Relaxed structures from a DFT study of an O vacancy in a stack of amorphous HfO2 between TiN(001) electrodes with 5.2 more O per nm²

They can include metastable forms and reference structures, such as a clean host or a free molecule. Learned potentials proposed many of the starting structures, and made any amorphous part.

A periodic cell (Hf53N65O117Ti65), relaxed in HSE06:
300
Lattice="10.79 0 0 0 10.79 0 0.7237 -0.3621 28.615" pbc="T T T"
Ti 1.744 1.547 0.035
Ti 0.923 5.575 0.029
Ti 5.169 6.494 0.037
Ti 10.079 3.113 0.114
Ti 3.383 3.976 0.057
N 9.66 5.217 0.116
N 2.97 6.076 0.148
Ti 2.434 8.129 0.1
N 8.839 9.387 0.144
N 2.072 10.194 0.066
Ti 4.365 10.664 0.074
N 6.322 0.288 0.224
N 3.841 1.918 0.186
N 7.95 2.722 0.229
N 1.332 3.547 0.22
N 5.516 4.441 0.247
N 7.195 6.889 0.15
N 0.51 7.692 0.211
N 4.753 8.592 0.196
N 10.424 1.105 0.268
N 8.398 0.669 2.244
N 1.754 1.492 2.208
N 5.907 2.337 2.188
N 10.054 3.163 2.214
N 3.416 3.996 2.2
N 7.585 4.828 2.206
N 0.928 5.645 2.206
N 5.088 6.504 2.211
N 9.224 7.31 2.198
N 2.576 8.164 2.175
Ti 4.686 8.605 2.237
N 6.764 8.981 2.213
N 0.077 9.811 2.245
Ti 2.069 10.197 2.227
N 4.246 10.638 2.185
Ti 6.398 0.32 2.264
Ti 10.391 1.04 2.268
Ti 3.907 1.902 2.271
Ti 7.92 2.748 2.257
Ti 1.374 3.563 2.304
Ti 5.499 4.379 2.273
Ti 9.66 5.268 2.277
Ti 2.965 6.098 2.263
Ti 7.204 6.879 2.281
Ti 0.463 7.756 2.254
Ti 8.867 9.385 2.251
Ti 1.735 1.537 4.328
N 3.828 1.93 4.347
Ti 10.08 3.129 4.331
Ti 3.394 4.004 4.316
N 5.501 4.419 4.349
Ti 7.599 4.855 4.343
N 9.638 5.247 4.343
Ti 0.896 5.617 4.321
N 3.003 6.071 4.326
Ti 5.118 6.522 4.347
N 7.163 6.912 4.322
N 0.505 7.741 4.349
Ti 2.627 8.149 4.324
N 4.662 8.572 4.318
N 8.807 9.409 4.345
N 2.174 10.232 4.316
Ti 4.235 10.629 4.303
N 6.321 0.266 4.355
Ti 8.413 0.665 4.38
N 10.467 1.094 4.358
Ti 5.908 2.338 4.351
N 7.988 2.75 4.354
N 1.339 3.589 4.362
Ti 9.188 7.354 4.374
Ti 6.709 8.968 4.353
Ti 10.885 9.866 4.391
Ti 10.448 1.122 6.442
Ti 3.868 1.903 6.441
Ti 1.377 3.587 6.413
Ti 5.483 4.326 6.411
Ti 9.681 5.241 6.427
Ti 2.954 6.076 6.396
N 5.081 6.49 6.436
Ti 7.181 6.893 6.377
Ti 0.523 7.76 6.442
Ti 4.632 8.652 6.387
Ti 8.815 9.427 6.441
Ti 2.168 10.252 6.42
N 4.249 10.653 6.442
Ti 6.318 0.323 6.461
N 8.395 0.692 6.507
N 1.76 1.528 6.484
N 5.909 2.332 6.506
Ti 7.956 2.754 6.451
N 10.066 3.179 6.461
N 3.421 3.994 6.473
N 7.574 4.833 6.474
N 0.926 5.663 6.471
N 9.227 7.344 6.497
N 2.591 8.171 6.466
N 6.726 8.993 6.494
N 10.889 9.84 6.51
N 2.967 6.06 8.416
N 7.162 6.909 8.45
N 10.5 1.127 8.513
N 3.83 1.944 8.482
N 7.966 2.772 8.487
N 1.362 3.611 8.536
N 5.544 4.383 8.518
N 9.628 5.27 8.452
Ti 5.126 6.469 8.47
N 0.534 7.795 8.535
N 4.626 8.581 8.501
N 8.781 9.418 8.535
N 2.197 10.258 8.475
N 6.309 0.281 8.55
Ti 7.626 4.869 8.649
Ti 9.145 7.404 8.617
Ti 2.666 8.144 8.581
Ti 10.959 9.908 8.632
Ti 0.936 5.63 8.693
Ti 6.637 8.938 8.716
Ti 8.408 0.671 8.793
Ti 1.756 1.576 8.787
Ti 5.927 2.341 8.797
Ti 10.066 3.171 8.848
Ti 3.389 3.996 8.804
Ti 4.209 -0.055 8.959
O 4.968 6.199 10.312
O 8.597 0.861 10.525
O 7.618 4.95 10.55
O 0.659 5.831 10.46
O 9.307 7.399 10.541
O 2.66 8.019 10.472
O 0.279 9.854 10.502
O 5.701 2.47 10.589
O 9.961 3.458 10.551
O 3.658 3.864 10.6
O 6.361 8.564 10.595
O 4.157 0.238 10.664
O 1.885 1.529 10.689
Hf 5.724 4.499 11.204
Hf 0.648 7.896 11.196
Hf 4.415 7.711 11.522
Hf 9.647 5.266 11.554
Hf 3.762 2.045 11.854
Hf 7.931 8.448 11.89
Hf 1.02 0.253 12.049
Hf 8.46 1.339 12.443
O 7.369 10.416 12.409
O 7.348 2.926 12.594
O 1.598 9.165 12.625
O 5.532 6.168 12.654
O 10.919 6.627 12.658
O 9.719 8.967 12.651
O 8.328 6.531 12.825
O 3.049 6.89 12.865
O 10.437 1.363 12.957
O 4.868 3.701 12.955
O 4.545 9.074 12.991
O 2.399 3.514 13.06
O 2.575 0.909 13.158
O 10.062 4.218 13.169
O 5 1.198 13.552
O 7.005 8.339 13.744
Hf 3.387 5.183 13.848
Hf 6.105 10.186 14.003
Hf 9.807 7.543 14.071
Hf 0.715 3.39 14.18
Hf 2.839 8.648 14.205
Hf 6.292 2.854 14.338
Hf 6.656 6.365 14.347
O 7.493 1.129 14.531
O 7.433 4.551 14.742
O 1.657 5.036 14.984
O 0.825 7.863 14.964
Hf 3.334 0.996 15.17
O 4.916 5.29 15.169
O 1.923 10.189 15.235
O 4.433 9.928 15.286
O 9.307 8.985 15.482
O 1.739 2.171 15.648
O 8.612 6.593 15.552
O 3.226 7.136 15.551
O 4.834 2.388 15.85
O 10.136 0.787 15.905
O 10.232 3.495 15.934
O 6.904 9.911 16.022
O 6.233 7.311 16.184
Hf 11.055 9.662 16.261
Hf 8.7 4.689 16.369
Hf 8.244 0.816 16.549
O 7.475 2.848 16.537
Hf 1.393 6.574 16.571
Hf 7.903 8.311 16.907
Hf 4.563 6.395 17.04
Hf 11.175 2.106 17.223
O 3.575 0.451 17.257
O 10.494 5.686 17.319
Hf 5.117 9.836 17.305
O 0.8 8.21 17.505
Hf 5.708 2.74 17.664
O 9.012 9.927 17.744
O 5.63 4.723 17.826
O 4.148 8.23 17.823
O 0.758 0.117 17.898
O 6.506 0.783 17.917
O 2.757 5.835 17.88
O 8.136 5.723 18.133
O 9.352 1.754 18.156
O 6.611 8.827 18.457
O 1.804 2.181 18.696
Hf 2.591 0.321 19.042
O 7.109 3.196 19.33
Hf 9.981 5.958 19.266
O 4.786 2.079 19.362
O 10.652 3.855 19.367
O 4.923 6.383 19.431
O 4.581 10.205 19.447
Hf 10.053 10.421 19.433
Hf 6.718 5.272 19.626
O 9.607 8.06 19.722
Hf 6.292 0.534 19.995
Hf 8.973 2.793 19.985
Hf 2.968 6.037 20.042
O 1.017 6.51 19.972
O 1.239 9.831 20.012
O 2.987 4.032 20.143
Hf 5.255 8.294 20.205
O 8.314 0.701 20.332
O 7.163 7.138 20.423
O 10.634 1.409 20.508
O 8.69 4.912 20.58
Hf 1.339 2.872 20.665
O 3.105 7.984 20.788
O 2.751 1.242 20.867
Hf 4.415 2.945 21.144
Hf 0.807 8.219 21.119
O 6.49 9.648 21.232
O 5.669 4.518 21.431
O 9.951 9.68 21.482
Hf 8.427 8.105 21.621
O 5.703 1.432 21.715
O 10.012 6.925 21.937
O 8.96 2.785 22.043
O 0.564 4.261 22.019
O 5.264 7.353 22.134
O 2.974 5.867 22.153
Hf 9.582 0.854 22.405
O 2.838 2.935 22.494
O 3.976 9.96 22.48
Hf 9.498 4.899 22.689
Hf 2.72 0.708 22.93
O 0.7 1.225 22.996
O 7.809 6.22 22.98
O 1.438 8.324 23.034
Hf 3.525 7.825 23.108
O 8.066 10.397 23.073
Hf 5.887 -0.079 23.21
Hf 5.957 5.62 23.211
Hf 2.012 4.688 23.51
O 4.246 1.259 24.118
O 10.908 5.708 24.194
O 6.71 1.369 24.437
O 6.491 3.949 24.399
O 9.277 3.895 24.45
O 3.914 4.403 24.42
O 9.468 1.145 24.542
O 9.693 8.737 24.534
O 6.523 9.284 24.546
O 2.44 6.561 24.632
O 5.002 6.761 24.584
O 1.913 -0.059 24.653
O 1.169 3.3 24.843
O 3.958 9.005 24.767
Hf 11.284 7.661 24.887
Hf 5.024 2.809 25.178
Hf 8.372 10.06 25.168
Hf 11.409 1.406 25.311
Hf 8.015 2.578 25.398
Hf 10.517 4.596 26.007
Hf 5.557 8.261 26.033
Hf 3.69 5.72 26.116
Hf 2.939 9.887 26.224
O 1.228 8.789 26.434
O 8.173 0.809 26.641
O 10.206 6.66 26.588
O 6.341 2.482 26.728
O 10.33 -0.22 26.766
O 2.254 1.028 26.813
O 10.601 2.654 26.827
O 4.11 3.759 26.805
O 8.514 4.245 26.779
O 1.703 5.207 26.784
O 7.511 8.743 26.755
O 4.925 10.132 26.838
O 5.667 6.249 26.851
O 3.583 7.756 26.873
Ti 11.312 9.605 28.12
Ti 9.055 0.423 28.217
Ti 9.981 6.887 28.414
Ti 6.584 2.038 28.505
Ti 8.3 4.468 28.565
Ti 7.531 8.597 28.6

A periodic cell (Hf53N65O118Ti65), relaxed in HSE06:
301
Lattice="10.79 0 0 0 10.79 0 0.7237 -0.3621 28.615" pbc="T T T"
Ti 1.775 1.579 0.039
Ti 0.965 5.61 0.012
Ti 5.209 6.568 0.016
Ti 10.126 3.16 0.123
Ti 3.468 3.995 0.053
N 9.687 5.243 0.108
N 3.011 6.137 0.113
N 7.225 6.913 0.14
Ti 2.499 8.188 0.098
N 8.882 9.414 0.124
N 2.147 10.247 0.056
Ti 4.371 10.681 0.066
N 6.369 0.309 0.219
N 10.478 1.116 0.249
N 3.909 1.954 0.155
N 1.389 3.582 0.212
N 5.563 4.439 0.196
N 0.552 7.747 0.199
N 4.777 8.622 0.183
N 7.99 2.758 0.256
N 8.437 0.696 2.219
N 1.798 1.522 2.191
Ti 3.969 1.937 2.243
N 5.955 2.356 2.2
N 10.098 3.189 2.216
N 3.466 4.027 2.174
Ti 5.542 4.379 2.236
N 7.623 4.852 2.198
N 0.971 5.675 2.189
Ti 3.012 6.129 2.242
N 5.127 6.53 2.19
N 9.262 7.334 2.175
Ti 0.501 7.798 2.232
N 2.617 8.195 2.161
Ti 4.733 8.636 2.237
N 6.801 9.011 2.193
Ti 8.905 9.403 2.247
N 0.118 9.84 2.225
Ti 2.116 10.238 2.228
N 4.289 10.668 2.178
Ti 6.428 0.357 2.265
Ti 10.437 1.052 2.264
Ti 7.948 2.776 2.258
Ti 1.431 3.581 2.287
Ti 9.7 5.299 2.268
Ti 7.235 6.899 2.259
N 10.509 1.113 4.349
Ti 1.773 1.565 4.315
N 3.872 1.95 4.332
Ti 10.117 3.153 4.323
Ti 3.441 4.033 4.297
N 5.542 4.436 4.331
Ti 7.632 4.863 4.333
N 9.676 5.266 4.333
Ti 0.941 5.636 4.306
N 3.045 6.091 4.312
Ti 5.152 6.544 4.331
N 7.2 6.931 4.31
N 0.545 7.76 4.335
Ti 2.672 8.164 4.304
N 4.699 8.593 4.315
Ti 6.738 8.993 4.335
N 8.847 9.429 4.335
N 2.213 10.254 4.311
Ti 4.275 10.646 4.293
N 6.361 0.286 4.35
Ti 8.452 0.694 4.367
Ti 5.955 2.349 4.363
N 8.026 2.767 4.352
N 1.383 3.613 4.351
Ti 9.228 7.364 4.353
Ti 0.138 9.884 4.379
Ti 10.485 1.125 6.432
Ti 3.906 1.923 6.438
Ti 7.994 2.77 6.446
Ti 1.419 3.595 6.406
Ti 5.518 4.341 6.405
Ti 9.721 5.265 6.415
Ti 2.99 6.085 6.384
N 5.117 6.504 6.426
Ti 7.221 6.906 6.37
Ti 0.549 7.779 6.432
Ti 4.678 8.665 6.379
Ti 8.848 9.432 6.431
Ti 2.206 10.273 6.409
N 4.286 10.667 6.435
Ti 6.358 0.334 6.453
N 8.434 0.704 6.497
N 1.798 1.542 6.474
N 5.948 2.346 6.506
N 10.106 3.193 6.451
N 3.458 4.01 6.461
N 7.612 4.846 6.467
N 0.965 5.677 6.458
N 9.263 7.356 6.485
N 2.629 8.183 6.455
N 6.762 9.004 6.478
N 10.925 9.853 6.501
N 9.662 5.283 8.444
N 3.008 6.07 8.409
N 7.199 6.916 8.438
N 6.345 0.289 8.547
N 10.538 1.132 8.508
N 3.865 1.953 8.474
N 8.004 2.777 8.487
N 1.404 3.621 8.525
N 5.577 4.395 8.505
Ti 5.158 6.482 8.469
N 0.565 7.799 8.517
N 4.658 8.591 8.485
N 8.816 9.421 8.519
N 2.228 10.264 8.47
Ti 7.66 4.87 8.644
Ti 9.181 7.412 8.614
Ti 2.699 8.151 8.582
Ti 10.995 9.912 8.632
Ti 0.967 5.644 8.692
Ti 6.666 8.945 8.739
Ti 8.445 0.675 8.803
Ti 1.792 1.583 8.784
Ti 5.968 2.342 8.786
Ti 10.103 3.179 8.835
Ti 3.428 4.01 8.8
Ti 4.247 -0.055 8.951
O 5.025 6.206 10.318
O 8.634 0.811 10.535
O 10.014 3.467 10.531
O 7.641 4.929 10.549
O 0.691 5.839 10.459
O 9.327 7.4 10.538
O 2.678 8.003 10.474
O 0.296 9.839 10.506
O 5.738 2.473 10.581
O 3.704 3.878 10.597
O 6.383 8.545 10.574
O 4.196 0.231 10.656
O 1.929 1.523 10.677
Hf 5.747 4.491 11.207
Hf 0.658 7.884 11.222
Hf 9.661 5.258 11.553
Hf 4.391 7.656 11.567
Hf 3.804 2.025 11.852
Hf 7.926 8.393 11.903
Hf 1.073 0.235 12.039
O 7.323 10.335 12.395
Hf 8.5 1.202 12.483
O 7.419 2.784 12.624
O 1.604 9.142 12.628
O 5.475 6.093 12.705
O 10.892 6.621 12.666
O 9.679 8.943 12.706
O 8.308 6.475 12.813
O 3.028 6.847 12.891
O 10.505 1.355 12.959
O 2.446 3.454 12.987
O 4.925 3.625 12.96
O 4.549 9.02 13.014
O 2.626 0.867 13.145
O 10.089 4.213 13.161
O 5.027 1.124 13.606
Hf 3.458 5.104 13.799
O 7.016 8.265 13.778
Hf 0.752 3.329 14.097
Hf 9.743 7.476 14.111
Hf 6.124 10.097 14.052
Hf 2.837 8.617 14.235
Hf 6.344 2.701 14.356
Hf 6.631 6.309 14.438
O 7.554 0.973 14.51
O 7.342 4.455 14.724
O 1.722 4.968 14.934
O 0.802 7.817 14.95
Hf 3.368 0.939 15.176
O 4.86 5.318 15.235
O 1.911 10.151 15.234
O 4.429 9.874 15.315
O 1.767 2.128 15.593
O 8.549 6.461 15.557
O 3.215 7.195 15.643
O 9.286 8.876 15.566
O 10.219 3.302 15.8
O 10.119 0.666 15.905
O 4.801 2.383 15.882
O 6.866 9.914 16.098
O 6.205 7.313 16.241
Hf 8.726 4.474 16.296
Hf 11.062 9.565 16.278
O 7.399 2.67 16.432
Hf 1.409 6.513 16.51
Hf 8.221 0.717 16.566
Hf 11.21 1.986 17.119
O 10.489 5.532 17.135
Hf 4.571 6.408 17.11
Hf 7.919 8.258 17.054
O 3.553 0.429 17.264
Hf 5.107 9.846 17.37
O 0.796 8.104 17.511
Hf 5.674 2.723 17.687
O 9.003 9.94 17.803
O 0.821 0.055 17.863
O 5.768 4.74 17.886
O 2.731 5.808 17.895
O 4.146 8.232 17.929
O 6.482 0.81 18.012
O 9.409 1.662 18.208
O 8.501 4.204 18.27
O 8.006 6.511 18.318
O 6.554 8.902 18.573
O 1.699 2.179 18.706
O 8.954 7.526 18.75
Hf 2.606 0.381 19.086
Hf 9.95 5.662 19.055
O 4.544 2.047 19.281
Hf 10.04 -0.151 19.404
O 10.697 3.844 19.524
O 4.877 6.386 19.481
O 4.555 10.245 19.517
O 6.762 3.011 19.733
Hf 6.713 5.303 19.743
Hf 8.834 2.851 19.898
O 0.828 6.56 19.936
Hf 2.847 6.119 20.012
Hf 6.223 0.632 20.115
O 1.145 9.962 20.122
O 2.904 4.114 20.187
Hf 5.26 8.319 20.204
O 8.252 0.794 20.444
O 10.529 1.5 20.621
O 8.607 4.999 20.621
O 7.077 7.239 20.646
Hf 1.289 2.933 20.716
O 9.625 9.163 20.746
O 2.982 8.025 20.781
O 2.66 1.337 20.898
Hf 4.403 3.009 21.069
Hf 0.688 8.238 21.125
O 6.362 9.744 21.445
O 5.579 4.645 21.459
O 5.424 1.409 21.824
O 9.865 7.034 21.994
Hf 8.212 8.213 22.039
O 8.812 2.959 22.063
O 11.3 4.291 22.099
O 2.809 5.97 22.151
O 5.127 7.408 22.182
Hf 9.491 1.108 22.444
O 3.698 10.015 22.439
O 2.901 3.02 22.561
Hf 9.43 4.998 22.686
Hf 2.641 0.854 22.932
O 8.621 10.154 22.944
O 0.64 1.327 23.01
O 1.282 8.39 23.036
O 7.702 6.26 23.14
Hf 3.373 7.902 23.057
Hf 5.83 5.679 23.243
Hf 5.576 -0.235 23.328
Hf 1.944 4.776 23.535
O 10.892 5.758 24.227
O 6.933 0.985 24.309
O 4.196 1.224 24.256
O 6.363 3.809 24.276
O 6.713 9.121 24.332
O 3.877 4.588 24.415
O 9.202 3.989 24.462
O 1.867 -0.026 24.641
O 9.439 1.278 24.587
O 2.411 6.724 24.645
O 4.952 6.847 24.619
O 4.192 9.227 24.644
O 9.603 8.675 24.697
O 1.157 3.334 24.855
Hf 11.23 7.7 24.955
Hf 8.373 10.179 25.124
Hf 4.789 2.921 25.172
Hf 7.875 2.632 25.274
Hf 11.386 1.438 25.358
Hf 10.474 4.614 26.021
Hf 5.646 8.32 25.978
Hf 3.672 5.867 26.137
Hf 3.003 9.974 26.169
O 1.252 8.902 26.445
O 6.189 2.486 26.53
O 10.199 6.672 26.624
O 10.245 -0.121 26.726
O 7.515 8.895 26.734
O 2.3 1.063 26.795
O 8.073 1.051 26.77
O 4.049 3.88 26.801
O 8.479 4.181 26.78
O 1.699 5.287 26.767
O 5.705 6.333 26.827
O 3.624 7.894 26.81
O 4.994 10.186 26.81
O 10.677 2.709 26.868
Ti 11.355 9.631 28.123
Ti 6.75 1.904 28.246
Ti 9.134 0.448 28.262
Ti 10.002 6.906 28.45
Ti 8.302 4.442 28.572
Ti 7.557 8.683 28.592
